Relaxed structures from a DFT study of CH3CHCHC adsorbed on Si-terminated C49-TiSi2(021) (axes a < c < b)

They can include metastable forms and reference structures, such as a clean host or a free molecule. Learned potentials proposed many of the starting structures, and made any amorphous part.

A slab (C4H5Si60Ti30), relaxed in rev-vdW-DF2 with the first 50 atoms held:
99
Lattice="11.7086 0 0 -1.6479 11.592 0 0 0 25" pbc="T T F"
Si 1.822 2.099 6
Si 10.859 4.418 6
Si 8.188 6.736 6
Si 5.517 9.055 6
Si 2.845 11.373 6
Si 8.806 2.053 6.371
Si 6.135 4.371 6.371
Si 3.464 6.689 6.371
Si 0.793 9.008 6.371
Si 9.83 11.326 6.371
Ti 7.108 0.096 7.026
Ti 4.437 2.414 7.026
Ti 1.766 4.732 7.026
Ti -0.906 7.051 7.026
Ti 8.132 9.369 7.026
Ti 11.299 2.226 7.299
Ti 8.627 4.544 7.299
Ti 5.956 6.863 7.299
Ti 3.285 9.181 7.299
Ti 0.614 11.499 7.299
Si 9.6 0.269 7.954
Si 6.929 2.587 7.954
Si 4.258 4.906 7.954
Si 1.586 7.224 7.954
Si -1.085 9.543 7.954
Si 4.876 0.222 8.325
Si 2.205 2.541 8.325
Si -0.466 4.859 8.325
Si 8.571 7.177 8.325
Si 5.9 9.496 8.325
Si 0.732 0.844 9.162
Si 9.77 3.162 9.162
Si 7.098 5.481 9.162
Si 4.427 7.799 9.162
Si 1.756 10.117 9.162
Si 7.717 0.797 9.533
Si 5.045 3.115 9.533
Si 2.374 5.434 9.533
Si -0.297 7.752 9.533
Si 8.74 10.07 9.533
Ti 3.347 1.158 10.188
Ti 0.676 3.477 10.188
Ti 9.713 5.795 10.188
Ti 7.042 8.114 10.188
Ti 4.371 10.432 10.188
Ti 10.209 0.97 10.46
Ti 7.538 3.289 10.46
Ti 4.866 5.607 10.46
Ti 2.195 7.926 10.46
Ti -0.476 10.244 10.46
Si 5.847 1.333 11.136
Si 3.173 3.659 11.135
Si 0.504 5.975 11.138
Si 9.544 8.291 11.118
Si 6.868 10.613 11.142
Si 1.153 1.331 11.524
Si 10.168 3.626 11.504
Si 7.49 5.917 11.485
Si 4.826 8.278 11.504
Si 2.176 10.6 11.503
Si 8.725 1.901 12.347
Si 6.038 4.234 12.327
Si 3.345 6.577 12.313
Si 0.701 8.908 12.316
Si 9.748 11.255 12.349
Si 3.942 1.834 12.806
Si 1.261 4.152 12.819
Si 7.598 8.744 12.76
Si 4.953 11.091 12.81
Si 10.289 6.488 12.862
Ti 11.24 2.201 13.341
Ti 8.589 4.468 13.334
Ti 5.862 6.779 13.274
Ti 3.221 9.129 13.323
Ti 0.61 11.45 13.34
Ti 10.143 9.058 13.541
Ti 6.482 2.034 13.626
Ti 3.8 4.377 13.612
Ti 1.099 6.7 13.617
Ti 7.537 11.18 13.684
Si 8.349 6.967 14.264
Si 5.743 9.351 14.316
Si 4.803 0.131 14.355
Si 2.165 2.472 14.378
Si -0.544 4.757 14.362
Si 6.237 4.469 14.642
Si 3.532 6.794 14.626
Si 0.837 9.138 14.633
Si 0.002 0.033 14.738
Si 8.924 2.083 14.661
C 8.896 10.214 15.111
C 9.249 9.111 15.869
C 8.479 7.832 16.022
H 7.412 8.07 16.217
H 10.146 9.165 16.508
H 10.079 6.632 16.89
C 9.036 6.913 17.106
H 8.448 5.986 17.186
H 9.014 7.417 18.086

A slab (C4H5Si60Ti30), relaxed in rev-vdW-DF2 with the first 50 atoms held:
99
Lattice="11.7086 0 0 -1.6479 11.592 0 0 0 25" pbc="T T F"
Si 1.822 2.099 6
Si 10.859 4.418 6
Si 8.188 6.736 6
Si 5.517 9.055 6
Si 2.845 11.373 6
Si 8.806 2.053 6.371
Si 6.135 4.371 6.371
Si 3.464 6.689 6.371
Si 0.793 9.008 6.371
Si 9.83 11.326 6.371
Ti 7.108 0.096 7.026
Ti 4.437 2.414 7.026
Ti 1.766 4.732 7.026
Ti -0.906 7.051 7.026
Ti 8.132 9.369 7.026
Ti 11.299 2.226 7.299
Ti 8.627 4.544 7.299
Ti 5.956 6.863 7.299
Ti 3.285 9.181 7.299
Ti 0.614 11.499 7.299
Si 9.6 0.269 7.954
Si 6.929 2.587 7.954
Si 4.258 4.906 7.954
Si 1.586 7.224 7.954
Si -1.085 9.543 7.954
Si 4.876 0.222 8.325
Si 2.205 2.541 8.325
Si -0.466 4.859 8.325
Si 8.571 7.177 8.325
Si 5.9 9.496 8.325
Si 0.732 0.844 9.162
Si 9.77 3.162 9.162
Si 7.098 5.481 9.162
Si 4.427 7.799 9.162
Si 1.756 10.117 9.162
Si 7.717 0.797 9.533
Si 5.045 3.115 9.533
Si 2.374 5.434 9.533
Si -0.297 7.752 9.533
Si 8.74 10.07 9.533
Ti 3.347 1.158 10.188
Ti 0.676 3.477 10.188
Ti 9.713 5.795 10.188
Ti 7.042 8.114 10.188
Ti 4.371 10.432 10.188
Ti 10.209 0.97 10.46
Ti 7.538 3.289 10.46
Ti 4.866 5.607 10.46
Ti 2.195 7.926 10.46
Ti -0.476 10.244 10.46
Si 5.844 1.341 11.136
Si 3.174 3.656 11.14
Si 0.507 5.972 11.115
Si 9.54 8.294 11.14
Si 6.869 10.608 11.135
Si 1.131 1.309 11.505
Si 10.161 3.599 11.485
Si 7.498 5.958 11.505
Si 4.848 8.283 11.505
Si 2.177 10.606 11.524
Si 8.71 1.917 12.327
Si 6.018 4.259 12.315
Si 3.375 6.59 12.316
Si 9.749 11.174 12.347
Si 0.711 8.939 12.35
Si 3.931 1.836 12.82
Si 10.278 6.428 12.756
Si 7.623 8.779 12.803
Si 4.965 11.108 12.807
Si 1.245 4.17 12.858
Ti 11.259 2.148 13.333
Ti 8.54 4.466 13.283
Ti 5.894 6.812 13.327
Ti 3.279 9.134 13.344
Ti 0.554 11.477 13.339
Ti 1.11 6.741 13.531
Ti 6.473 2.059 13.612
Ti 3.77 4.383 13.617
Ti 7.507 11.307 13.626
Ti 10.21 8.85 13.683
Si 11.014 4.661 14.277
Si 8.419 7.034 14.299
Si 4.836 0.155 14.378
Si 2.125 2.442 14.361
Si 5.83 9.405 14.356
Si 8.911 2.147 14.642
Si 6.203 4.474 14.629
Si 3.501 6.823 14.635
Si 1.011 9.313 14.741
Si 9.951 11.351 14.662
C -0.134 7.87 15.115
C 0.303 6.798 15.873
C -0.32 5.425 16.03
H 0.465 4.757 16.431
H 1.171 6.951 16.536
H 9.407 6.098 16.678
C 10.196 5.402 16.998
H 9.758 4.394 17.064
H 10.526 5.704 18.005

A slab (C4H5Si60Ti30), relaxed in rev-vdW-DF2 with the first 50 atoms held:
99
Lattice="11.7086 0 0 -1.6479 11.592 0 0 0 25" pbc="T T F"
Si 1.822 2.099 6
Si 10.859 4.418 6
Si 8.188 6.736 6
Si 5.517 9.055 6
Si 2.845 11.373 6
Si 8.806 2.053 6.371
Si 6.135 4.371 6.371
Si 3.464 6.689 6.371
Si 0.793 9.008 6.371
Si 9.83 11.326 6.371
Ti 7.108 0.096 7.026
Ti 4.437 2.414 7.026
Ti 1.766 4.732 7.026
Ti -0.906 7.051 7.026
Ti 8.132 9.369 7.026
Ti 11.299 2.226 7.299
Ti 8.627 4.544 7.299
Ti 5.956 6.863 7.299
Ti 3.285 9.181 7.299
Ti 0.614 11.499 7.299
Si 9.6 0.269 7.954
Si 6.929 2.587 7.954
Si 4.258 4.906 7.954
Si 1.586 7.224 7.954
Si -1.085 9.543 7.954
Si 4.876 0.222 8.325
Si 2.205 2.541 8.325
Si -0.466 4.859 8.325
Si 8.571 7.177 8.325
Si 5.9 9.496 8.325
Si 0.732 0.844 9.162
Si 9.77 3.162 9.162
Si 7.098 5.481 9.162
Si 4.427 7.799 9.162
Si 1.756 10.117 9.162
Si 7.717 0.797 9.533
Si 5.045 3.115 9.533
Si 2.374 5.434 9.533
Si -0.297 7.752 9.533
Si 8.74 10.07 9.533
Ti 3.347 1.158 10.188
Ti 0.676 3.477 10.188
Ti 9.713 5.795 10.188
Ti 7.042 8.114 10.188
Ti 4.371 10.432 10.188
Ti 10.209 0.97 10.46
Ti 7.538 3.289 10.46
Ti 4.866 5.607 10.46
Ti 2.195 7.926 10.46
Ti -0.476 10.244 10.46
Si 5.845 1.338 11.141
Si 0.498 5.983 11.123
Si 9.536 8.295 11.14
Si 6.873 10.617 11.145
Si 3.163 3.645 11.155
Si 1.139 1.321 11.509
Si 10.169 3.664 11.497
Si 7.511 5.969 11.514
Si 4.841 8.27 11.511
Si 2.159 10.558 11.474
Si 8.714 1.952 12.307
Si 6.037 4.276 12.323
Si 3.375 6.565 12.324
Si 0.694 8.872 12.305
Si 9.761 11.235 12.377
Si 3.933 1.812 12.815
Si 1.207 4.161 12.777
Si 10.297 6.463 12.812
Si 7.632 8.797 12.829
Si 5.001 11.108 12.83
Ti 11.204 2.221 13.271
Ti 8.576 4.51 13.335
Ti 5.917 6.821 13.348
Ti 3.251 9.123 13.329
Ti 0.585 11.405 13.308
Ti 6.49 2.066 13.564
Ti 3.784 4.35 13.623
Ti 1.125 6.676 13.603
Ti 10.168 9.007 13.594
Ti 7.517 11.352 13.624
Si 4.742 0.055 14.304
Si 2.06 2.478 14.337
Si -0.568 4.773 14.362
Si 8.512 7.088 14.36
Si 5.822 9.419 14.375
Si 8.898 2.171 14.628
Si 6.21 4.464 14.636
Si 3.553 6.775 14.634
Si 0.888 9.117 14.613
Si 9.973 11.444 14.754
C 1.524 0.85 15.158
C 2.517 0.113 15.847
C 3.948 0.503 16.056
H 4.041 1.602 16.134
H 0.529 10.85 16.452
H 2.939 10.293 17.095
C 2.965 11.387 17.229
H 5.667 0.092 17.328
H 4.096 0.032 18.174

A slab (C4H5Si60Ti30), relaxed in rev-vdW-DF2 with the first 50 atoms held:
99
Lattice="11.7086 0 0 -1.6479 11.592 0 0 0 25" pbc="T T F"
Si 1.822 2.099 6
Si 10.859 4.418 6
Si 8.188 6.736 6
Si 5.517 9.055 6
Si 2.845 11.373 6
Si 8.806 2.053 6.371
Si 6.135 4.371 6.371
Si 3.464 6.689 6.371
Si 0.793 9.008 6.371
Si 9.83 11.326 6.371
Ti 7.108 0.096 7.026
Ti 4.437 2.414 7.026
Ti 1.766 4.732 7.026
Ti -0.906 7.051 7.026
Ti 8.132 9.369 7.026
Ti 11.299 2.226 7.299
Ti 8.627 4.544 7.299
Ti 5.956 6.863 7.299
Ti 3.285 9.181 7.299
Ti 0.614 11.499 7.299
Si 9.6 0.269 7.954
Si 6.929 2.587 7.954
Si 4.258 4.906 7.954
Si 1.586 7.224 7.954
Si -1.085 9.543 7.954
Si 4.876 0.222 8.325
Si 2.205 2.541 8.325
Si -0.466 4.859 8.325
Si 8.571 7.177 8.325
Si 5.9 9.496 8.325
Si 0.732 0.844 9.162
Si 9.77 3.162 9.162
Si 7.098 5.481 9.162
Si 4.427 7.799 9.162
Si 1.756 10.117 9.162
Si 7.717 0.797 9.533
Si 5.045 3.115 9.533
Si 2.374 5.434 9.533
Si -0.297 7.752 9.533
Si 8.74 10.07 9.533
Ti 3.347 1.158 10.188
Ti 0.676 3.477 10.188
Ti 9.713 5.795 10.188
Ti 7.042 8.114 10.188
Ti 4.371 10.432 10.188
Ti 10.209 0.97 10.46
Ti 7.538 3.289 10.46
Ti 4.866 5.607 10.46
Ti 2.195 7.926 10.46
Ti -0.476 10.244 10.46
Si 5.852 1.327 11.113
Si 3.17 3.666 11.132
Si 0.505 5.976 11.134
Si 9.538 8.295 11.134
Si 6.861 10.613 11.141
Si 1.126 1.319 11.496
Si 10.194 3.649 11.505
Si 7.515 5.969 11.527
Si 4.828 8.267 11.514
Si 2.151 10.554 11.487
Si 8.734 1.965 12.32
Si 6.053 4.297 12.342
Si 3.383 6.538 12.348
Si 0.693 8.873 12.326
Si 9.708 11.215 12.313
Si 3.919 1.797 12.718
Si 1.263 4.15 12.809
Si 10.308 6.474 12.811
Si 7.618 8.795 12.819
Si 4.928 11.118 12.891
Ti 11.252 2.177 13.322
Ti 8.616 4.502 13.346
Ti 0.516 11.422 13.269
Ti 5.9 6.836 13.351
Ti 3.239 9.113 13.351
Ti 6.473 2.095 13.518
Ti 1.139 6.676 13.623
Ti 10.165 9.016 13.61
Ti 7.455 11.345 13.62
Ti 3.835 4.224 13.671
Si 4.608 0.086 14.297
Si 2.047 2.378 14.276
Si -0.54 4.772 14.361
Si 8.527 7.122 14.374
Si 5.815 9.394 14.376
Si 8.868 2.186 14.642
Si 0.891 9.112 14.639
Si 9.889 11.426 14.626
Si 3.583 6.707 14.665
Si 6.349 4.613 14.752
C 5.382 3.098 15.071
C 4.547 2.456 15.956
C 4.578 0.952 16.076
H 5.596 0.716 16.448
H 2.518 0.564 16.695
H 4.013 2.99 16.758
C 3.545 0.364 17.037
H 2.014 10.866 17.131
H 3.661 0.801 18.042

A slab (C4H5Si60Ti30), relaxed in rev-vdW-DF2 with the first 50 atoms held:
99
Lattice="11.7086 0 0 -1.6479 11.592 0 0 0 25" pbc="T T F"
Si 1.822 2.099 6
Si 10.859 4.418 6
Si 8.188 6.736 6
Si 5.517 9.055 6
Si 2.845 11.373 6
Si 8.806 2.053 6.371
Si 6.135 4.371 6.371
Si 3.464 6.689 6.371
Si 0.793 9.008 6.371
Si 9.83 11.326 6.371
Ti 7.108 0.096 7.026
Ti 4.437 2.414 7.026
Ti 1.766 4.732 7.026
Ti -0.906 7.051 7.026
Ti 8.132 9.369 7.026
Ti 11.299 2.226 7.299
Ti 8.627 4.544 7.299
Ti 5.956 6.863 7.299
Ti 3.285 9.181 7.299
Ti 0.614 11.499 7.299
Si 9.6 0.269 7.954
Si 6.929 2.587 7.954
Si 4.258 4.906 7.954
Si 1.586 7.224 7.954
Si -1.085 9.543 7.954
Si 4.876 0.222 8.325
Si 2.205 2.541 8.325
Si -0.466 4.859 8.325
Si 8.571 7.177 8.325
Si 5.9 9.496 8.325
Si 0.732 0.844 9.162
Si 9.77 3.162 9.162
Si 7.098 5.481 9.162
Si 4.427 7.799 9.162
Si 1.756 10.117 9.162
Si 7.717 0.797 9.533
Si 5.045 3.115 9.533
Si 2.374 5.434 9.533
Si -0.297 7.752 9.533
Si 8.74 10.07 9.533
Ti 3.347 1.158 10.188
Ti 0.676 3.477 10.188
Ti 9.713 5.795 10.188
Ti 7.042 8.114 10.188
Ti 4.371 10.432 10.188
Ti 10.209 0.97 10.46
Ti 7.538 3.289 10.46
Ti 4.866 5.607 10.46
Ti 2.195 7.926 10.46
Ti -0.476 10.244 10.46
Si 5.847 1.34 11.134
Si 3.172 3.658 11.134
Si 0.495 5.976 11.142
Si 9.55 8.282 11.113
Si 6.865 10.622 11.131
Si 1.149 1.332 11.528
Si 10.171 3.631 11.516
Si 7.493 5.917 11.486
Si 4.822 8.274 11.496
Si 2.18 10.604 11.505
Si 8.726 1.903 12.349
Si 6.038 4.238 12.329
Si 3.344 6.577 12.312
Si 0.721 8.92 12.319
Si 9.748 11.252 12.345
Si 7.614 8.75 12.705
Si 3.941 1.837 12.81
Si 1.253 4.157 12.818
Si 4.957 11.108 12.809
Si 10.274 6.484 12.899
Ti 5.862 6.785 13.268
Ti 3.24 9.133 13.323
Ti 0.6 11.456 13.347
Ti 11.243 2.198 13.354
Ti 8.582 4.481 13.354
Ti 10.167 9.051 13.521
Ti 6.479 2.042 13.622
Ti 3.799 4.377 13.61
Ti 1.094 6.708 13.62
Ti 7.531 11.175 13.672
Si 8.31 7.062 14.296
Si 5.744 9.337 14.269
Si 4.802 0.136 14.361
Si 2.16 2.482 14.374
Si -0.546 4.757 14.376
Si 6.237 4.48 14.644
Si 3.526 6.786 14.626
Si 0.859 9.142 14.64
Si 8.924 2.071 14.665
Si 10.043 11.562 14.759
C 9.061 10.05 15.069
C 8.141 9.452 15.904
C 8.118 7.941 16.043
H 7.147 7.604 16.448
H 10.224 7.797 16.653
H 7.634 10.005 16.711
C 9.23 7.505 17.023
H 9.22 6.412 17.153
H 9.08 7.969 18.011
